Relaxed structures: Fd-3m YIr2(100) on Fm-3m Cu(100)

2 cells of YIr2(100) on 9 of Cu(100), with [010] along [011]; the film is strained by +0.8% and +0.8% in the plane and −0.7% along its normal. The learned potential PET-MAD placed the film on the substrate, for up to three pairs of terminations. DFT then relaxed up to 6 Å on each side of the interface, with the rest of the substrate held and the rest of the film rigid, and the same atoms of each slab alone.

The interface (63 Cu, 28 Ir and 14 Y atoms), relaxed in r2SCAN+rVV10:
105
Lattice="7.5718 0 0 0 7.5718 0 0 0 38.4" pbc="T T F"
Cu 0 2.523 6.982
Cu 2.524 2.523 6.982
Cu 5.048 2.523 6.982
Cu 0 5.047 6.982
Cu 2.524 5.047 6.982
Cu 5.048 5.047 6.982
Cu 0 7.57 6.982
Cu 2.524 7.57 6.982
Cu 5.048 7.57 6.982
Cu 1.261 1.261 8.7
Cu 3.785 1.261 8.7
Cu 6.309 1.261 8.7
Cu 1.261 3.784 8.7
Cu 3.785 3.784 8.7
Cu 6.309 3.784 8.7
Cu 1.261 6.308 8.7
Cu 3.785 6.308 8.7
Cu 6.309 6.308 8.7
Cu 0.001 0.001 10.478
Cu 2.525 0.001 10.478
Cu 5.048 0.001 10.478
Cu 0.001 2.525 10.478
Cu 2.525 2.525 10.478
Cu 5.048 2.525 10.478
Cu 0.001 5.049 10.478
Cu 2.525 5.049 10.478
Cu 5.048 5.049 10.478
Cu 1.262 1.262 12.232
Cu 3.786 1.262 12.232
Cu 6.31 1.262 12.232
Cu 1.262 3.786 12.232
Cu 3.786 3.786 12.232
Cu 6.31 3.786 12.232
Cu 1.262 6.31 12.232
Cu 3.786 6.31 12.232
Cu 6.31 6.31 12.232
Cu 2.545 0.014 14.017
Cu 0.006 2.502 14.028
Cu 2.53 2.526 14.024
Cu 5.068 2.506 14.004
Cu 5.043 5.045 14.011
Cu 7.559 5.026 14.016
Cu 2.511 5.065 14.009
Cu 0.008 7.571 14.007
Cu 5.064 7.57 14.034
Cu 3.79 3.807 15.711
Cu 6.381 1.214 15.835
Cu 1.33 1.252 15.805
Cu 3.868 1.283 15.823
Cu 6.28 3.698 15.826
Cu 1.222 3.794 15.778
Cu 6.31 6.25 15.762
Cu 1.239 6.342 15.762
Cu 3.765 6.347 15.808
Cu 2.672 2.726 17.476
Cu 4.863 4.917 17.535
Cu 7.454 5.007 17.526
Cu 2.379 5.158 17.503
Cu 5.203 7.472 17.538
Cu 2.575 0.105 17.622
Cu 0.119 2.39 17.604
Cu 0.106 7.453 17.646
Cu 5.132 2.427 17.7
Ir 5.993 5.853 19.537
Ir 1.955 1.809 19.595
Ir 0.332 3.829 19.649
Ir 4.011 7.543 19.684
Y 6.779 1.034 20.238
Y 3.143 4.686 20.217
Ir 4.007 1.961 21.288
Ir 5.888 3.818 21.27
Ir 0.261 5.759 21.339
Ir 2.062 7.554 21.357
Y 1.179 2.87 22.275
Y 4.961 6.638 22.27
Ir 5.906 1.92 23.149
Ir 0.199 0.05 23.215
Ir 3.993 3.841 23.167
Ir 2.118 5.694 23.209
Y 3.065 0.983 24.093
Y 6.837 4.758 24.094
Ir 5.891 0.038 25.053
Ir 0.215 1.932 25.053
Ir 2.105 3.824 25.053
Ir 4.001 5.718 25.053
Y 4.945 2.875 25.988
Y 1.159 6.661 25.988
Ir 3.991 0.041 26.936
Ir 2.114 1.927 26.932
Ir 0.205 3.827 26.936
Ir 5.9 5.713 26.932
Y 6.838 0.982 27.824
Y 3.052 4.768 27.824
Ir 2.1 0.034 28.833
Ir 4.002 1.926 28.843
Ir 5.886 3.82 28.833
Ir 0.216 5.712 28.843
Y 1.157 2.875 29.589
Y 4.943 6.661 29.589
Ir 0.141 0.104 30.628
Ir 5.967 1.865 30.624
Ir 3.927 3.89 30.628
Ir 2.181 5.65 30.624
Y 3.041 0.979 31.47
Y 6.827 4.765 31.47

The strained slab of Fd-3m YIr2(100) alone (28 Ir and 14 Y atoms), relaxed in r2SCAN+rVV10:
42
Lattice="7.5718 0 0 0 7.5718 0 0 0 25.6" pbc="T T F"
Ir 2.094 1.954 6.916
Ir 0.303 3.744 6.921
Ir 5.88 5.739 6.916
Ir 4.088 7.53 6.921
Y 6.878 0.955 7.447
Y 3.092 4.741 7.447
Ir 4.061 1.927 8.607
Ir 5.904 3.772 8.606
Ir 0.276 5.713 8.607
Ir 2.118 7.558 8.606
Y 1.199 2.849 9.473
Y 4.985 6.635 9.473
Ir 0.208 0.052 10.395
Ir 5.974 1.861 10.392
Ir 3.994 3.838 10.395
Ir 2.188 5.647 10.392
Y 3.091 0.955 11.344
Y 6.877 4.741 11.344
Ir 5.929 0.01 12.3
Ir 0.253 1.904 12.3
Ir 2.143 3.796 12.3
Ir 4.038 5.69 12.3
Y 4.983 2.847 13.235
Y 1.197 6.633 13.235
Ir 4.029 0.013 14.183
Ir 2.152 1.899 14.179
Ir 0.243 3.799 14.183
Ir 5.938 5.685 14.179
Y 6.875 0.954 15.071
Y 3.089 4.74 15.071
Ir 2.138 0.005 16.08
Ir 4.04 1.897 16.091
Ir 5.924 3.791 16.08
Ir 0.254 5.683 16.091
Y 1.194 2.847 16.836
Y 4.98 6.633 16.836
Ir 0.178 0.076 17.875
Ir 6.005 1.836 17.871
Ir 3.964 3.861 17.875
Ir 2.219 5.622 17.871
Y 3.078 0.951 18.717
Y 6.864 4.737 18.717

The interface (63 Cu, 28 Ir and 14 Y atoms), relaxed in r2SCAN+rVV10:
105
Lattice="7.5718 0 0 0 7.5718 0 0 0 38.4" pbc="T T F"
Cu 0 2.523 7.154
Cu 2.524 2.523 7.154
Cu 5.048 2.523 7.154
Cu 0 5.047 7.154
Cu 2.524 5.047 7.154
Cu 5.048 5.047 7.154
Cu 0 7.57 7.154
Cu 2.524 7.57 7.154
Cu 5.048 7.57 7.154
Cu 1.261 1.261 8.872
Cu 3.785 1.261 8.872
Cu 6.309 1.261 8.872
Cu 1.261 3.784 8.872
Cu 3.785 3.784 8.872
Cu 6.309 3.784 8.872
Cu 1.261 6.308 8.872
Cu 3.785 6.308 8.872
Cu 6.309 6.308 8.872
Cu 0.001 0.001 10.65
Cu 2.525 0.001 10.65
Cu 5.048 0.001 10.65
Cu 0.001 2.525 10.65
Cu 2.525 2.525 10.65
Cu 5.048 2.525 10.65
Cu 0.001 5.049 10.65
Cu 2.525 5.049 10.65
Cu 5.048 5.049 10.65
Cu 1.262 1.262 12.404
Cu 3.786 1.262 12.404
Cu 6.31 1.262 12.404
Cu 1.262 3.786 12.404
Cu 3.786 3.786 12.404
Cu 6.31 3.786 12.404
Cu 1.262 6.31 12.404
Cu 3.786 6.31 12.404
Cu 6.31 6.31 12.404
Cu 5.048 5.049 14.139
Cu 0.058 0.059 14.18
Cu 5.014 0.055 14.2
Cu 0.001 2.547 14.228
Cu 2.455 2.453 14.218
Cu 5.03 2.499 14.165
Cu 0.057 5.018 14.199
Cu 2.501 5.03 14.169
Cu 2.547 7.571 14.229
Cu 6.368 6.37 15.714
Cu 3.733 3.728 15.77
Cu 6.312 1.392 15.978
Cu 6.205 3.842 15.956
Cu 3.843 6.198 15.967
Cu 1.393 6.319 15.983
Cu 1.19 1.196 16.157
Cu 3.658 1.252 16.17
Cu 1.263 3.664 16.163
Cu 7.478 5.255 17.389
Cu 5.262 7.479 17.397
Cu 4.689 2.894 17.763
Cu 2.909 4.652 17.782
Cu 7.15 2.672 17.941
Cu 2.679 7.125 17.955
Cu 0.119 0.113 18.215
Cu 5.253 5.253 18.154
Cu 2.089 2.083 18.325
Y 4.718 0.961 19.624
Y 0.952 4.729 19.621
Ir 5.63 3.785 20.226
Ir 3.777 5.64 20.225
Ir 1.859 0.082 20.296
Ir 0.075 1.866 20.294
Y 2.862 2.871 21.34
Y 6.618 6.625 21.314
Ir 5.722 1.9 22.146
Ir 7.536 3.781 22.136
Ir 1.894 5.728 22.147
Ir 3.774 7.543 22.139
Y 0.947 0.953 23.146
Y 4.735 4.74 23.111
Ir 5.678 0.001 24.003
Ir 3.791 1.889 23.998
Ir 1.883 3.796 23.996
Ir 7.567 5.683 24.004
Y 6.622 2.84 24.95
Y 2.836 6.626 24.95
Ir 0 0.003 25.88
Ir 1.89 1.895 25.879
Ir 3.786 3.789 25.88
Ir 5.676 5.681 25.879
Y 4.732 0.943 26.843
Y 0.946 4.729 26.843
Ir 1.869 0.023 27.768
Ir 0.025 1.865 27.78
Ir 5.655 3.809 27.768
Ir 3.811 5.651 27.78
Y 2.839 2.835 28.721
Y 6.625 6.621 28.721
Ir 5.709 1.927 29.614
Ir 7.536 3.752 29.62
Ir 1.923 5.713 29.614
Ir 3.75 7.538 29.62
Y 0.949 0.945 30.713
Y 4.735 4.731 30.713
Ir 3.733 1.945 31.3
Ir 1.937 3.742 31.286
Ir 7.519 5.731 31.3
Ir 5.723 7.527 31.286

The strained slab of Fd-3m YIr2(100) alone (28 Ir and 14 Y atoms), relaxed in r2SCAN+rVV10:
42
Lattice="7.5718 0 0 0 7.5718 0 0 0 25.6" pbc="T T F"
Y 4.544 0.769 6.893
Y 0.765 4.562 6.895
Ir 1.831 0.087 7.777
Ir 0.076 1.842 7.775
Ir 5.618 3.874 7.777
Ir 3.861 5.627 7.775
Y 2.828 2.838 8.79
Y 6.614 6.624 8.789
Ir 5.637 1.862 9.47
Ir 1.851 5.647 9.471
Ir 7.535 3.759 9.582
Ir 3.748 7.545 9.582
Y 0.942 0.951 10.559
Y 4.728 4.737 10.559
Ir 5.671 0.02 11.44
Ir 3.797 1.891 11.443
Ir 1.885 3.806 11.441
Ir 0.011 5.677 11.444
Y 6.621 2.842 12.375
Y 2.835 6.628 12.375
Ir 0 0.006 13.305
Ir 1.89 1.898 13.304
Ir 3.785 3.792 13.305
Ir 5.676 5.684 13.304
Y 4.731 0.946 14.268
Y 0.946 4.732 14.268
Ir 1.869 0.026 15.193
Ir 0.025 1.868 15.205
Ir 5.655 3.812 15.193
Ir 3.811 5.654 15.205
Y 2.839 2.838 16.145
Y 6.625 6.624 16.145
Ir 5.709 1.929 17.039
Ir 7.536 3.755 17.045
Ir 1.923 5.715 17.039
Ir 3.75 7.541 17.045
Y 0.949 0.948 18.138
Y 4.735 4.734 18.138
Ir 3.732 1.948 18.725
Ir 1.937 3.744 18.711
Ir 7.518 5.734 18.725
Ir 5.723 7.53 18.711

The interface (63 Cu, 28 Ir and 14 Y atoms), relaxed in r2SCAN+rVV10:
105
Lattice="7.5718 0 0 0 7.5718 0 0 0 38.4" pbc="T T F"
Cu 0 2.523 6.938
Cu 2.524 2.523 6.938
Cu 5.048 2.523 6.938
Cu 0 5.047 6.938
Cu 2.524 5.047 6.938
Cu 5.048 5.047 6.938
Cu 0 7.57 6.938
Cu 2.524 7.57 6.938
Cu 5.048 7.57 6.938
Cu 1.261 1.261 8.656
Cu 3.785 1.261 8.656
Cu 6.309 1.261 8.656
Cu 1.261 3.784 8.656
Cu 3.785 3.784 8.656
Cu 6.309 3.784 8.656
Cu 1.261 6.308 8.656
Cu 3.785 6.308 8.656
Cu 6.309 6.308 8.656
Cu 0.001 0.001 10.434
Cu 2.525 0.001 10.434
Cu 5.048 0.001 10.434
Cu 0.001 2.525 10.434
Cu 2.525 2.525 10.434
Cu 5.048 2.525 10.434
Cu 0.001 5.049 10.434
Cu 2.525 5.049 10.434
Cu 5.048 5.049 10.434
Cu 1.262 1.262 12.187
Cu 3.786 1.262 12.187
Cu 6.31 1.262 12.187
Cu 1.262 3.786 12.187
Cu 3.786 3.786 12.187
Cu 6.31 3.786 12.187
Cu 1.262 6.31 12.187
Cu 3.786 6.31 12.187
Cu 6.31 6.31 12.187
Cu 2.505 0.039 13.962
Cu 5.057 0.009 13.959
Cu 7.543 0.006 13.994
Cu 2.535 2.512 13.979
Cu 5.053 2.495 13.994
Cu 7.55 2.502 13.992
Cu 5.087 5.028 13.962
Cu 2.547 5.071 13.963
Cu 7.561 5.059 13.979
Cu 1.281 3.804 15.616
Cu 3.853 6.376 15.621
Cu 3.873 3.768 15.714
Cu 1.245 6.396 15.714
Cu 6.234 1.186 15.804
Cu 1.183 1.309 15.816
Cu 3.694 1.253 15.842
Cu 6.357 3.707 15.815
Cu 6.301 6.218 15.84
Cu 2.678 5.202 17.167
Cu 5.008 2.461 17.51
Cu 2.373 2.721 17.458
Cu 0.197 4.895 17.458
Cu 7.508 7.53 17.509
Cu 4.859 7.383 17.613
Cu 2.387 0.062 17.678
Cu 5.112 4.912 17.674
Cu 0.38 2.903 19.048
Ir 6.13 1.079 19.288
Ir 2.174 4.694 19.381
Y 3.343 2.002 19.947
Y 7.051 5.869 19.947
Ir 4.234 4.89 20.906
Ir 2.369 6.759 20.904
Ir 0.501 1.128 20.954
Ir 6.177 3.026 20.951
Y 5.171 0.128 21.856
Y 1.368 3.896 21.898
Ir 4.274 3.052 22.739
Ir 0.525 6.801 22.739
Ir 2.428 1.134 22.772
Ir 6.181 4.953 22.772
Y 7.098 2.052 23.694
Y 3.326 5.851 23.694
Ir 4.309 1.157 24.637
Ir 2.397 3.041 24.628
Ir 0.505 4.932 24.644
Ir 6.194 6.846 24.619
Y 1.467 0.198 25.56
Y 5.253 3.984 25.56
Ir 6.203 1.147 26.49
Ir 0.522 3.039 26.49
Ir 2.417 4.933 26.49
Ir 4.307 6.825 26.49
Y 3.331 2.119 27.429
Y 7.117 5.905 27.429
Ir 0.511 1.154 28.386
Ir 6.209 3.018 28.41
Ir 4.297 4.94 28.386
Ir 2.423 6.804 28.41
Y 5.171 0.275 29.262
Y 1.385 4.06 29.262
Ir 2.402 1.208 30.187
Ir 4.242 3.045 30.185
Ir 6.188 4.994 30.187
Ir 0.456 6.831 30.185
Y 7.074 2.156 31.174
Y 3.289 5.941 31.174
Ir 2.188 3.263 31.724
Ir 5.974 7.049 31.724

The strained slab of Fd-3m YIr2(100) alone (28 Ir and 14 Y atoms), relaxed in r2SCAN+rVV10:
42
Lattice="7.5718 0 0 0 7.5718 0 0 0 25.6" pbc="T T F"
Ir 6.023 0.965 6.661
Ir 2.238 4.751 6.661
Y 3.319 2.06 7.188
Y 7.107 5.848 7.187
Ir 0.491 1.174 8.204
Ir 6.222 3.012 8.21
Ir 4.277 4.96 8.204
Ir 2.436 6.798 8.21
Y 5.199 0.16 9.095
Y 1.413 3.946 9.095
Ir 2.461 1.21 9.957
Ir 4.306 3.061 9.967
Ir 6.247 4.997 9.957
Ir 0.52 6.847 9.967
Y 7.141 2.099 10.944
Y 3.355 5.885 10.944
Ir 4.325 1.189 11.89
Ir 2.438 3.074 11.881
Ir 0.539 4.975 11.89
Ir 6.224 6.86 11.881
Y 1.494 0.231 12.798
Y 5.28 4.017 12.798
Ir 6.23 1.18 13.728
Ir 0.548 3.072 13.727
Ir 2.444 4.966 13.728
Ir 4.334 6.858 13.727
Y 3.357 2.152 14.667
Y 7.143 5.938 14.667
Ir 0.538 1.187 15.624
Ir 6.236 3.051 15.648
Ir 4.324 4.973 15.624
Ir 2.45 6.837 15.648
Y 5.198 0.308 16.499
Y 1.412 4.094 16.499
Ir 2.428 1.241 17.425
Ir 4.268 3.079 17.423
Ir 6.214 5.027 17.425
Ir 0.482 6.865 17.423
Y 7.101 2.189 18.412
Y 3.315 5.975 18.412
Ir 2.215 3.296 18.962
Ir 6.001 7.082 18.962
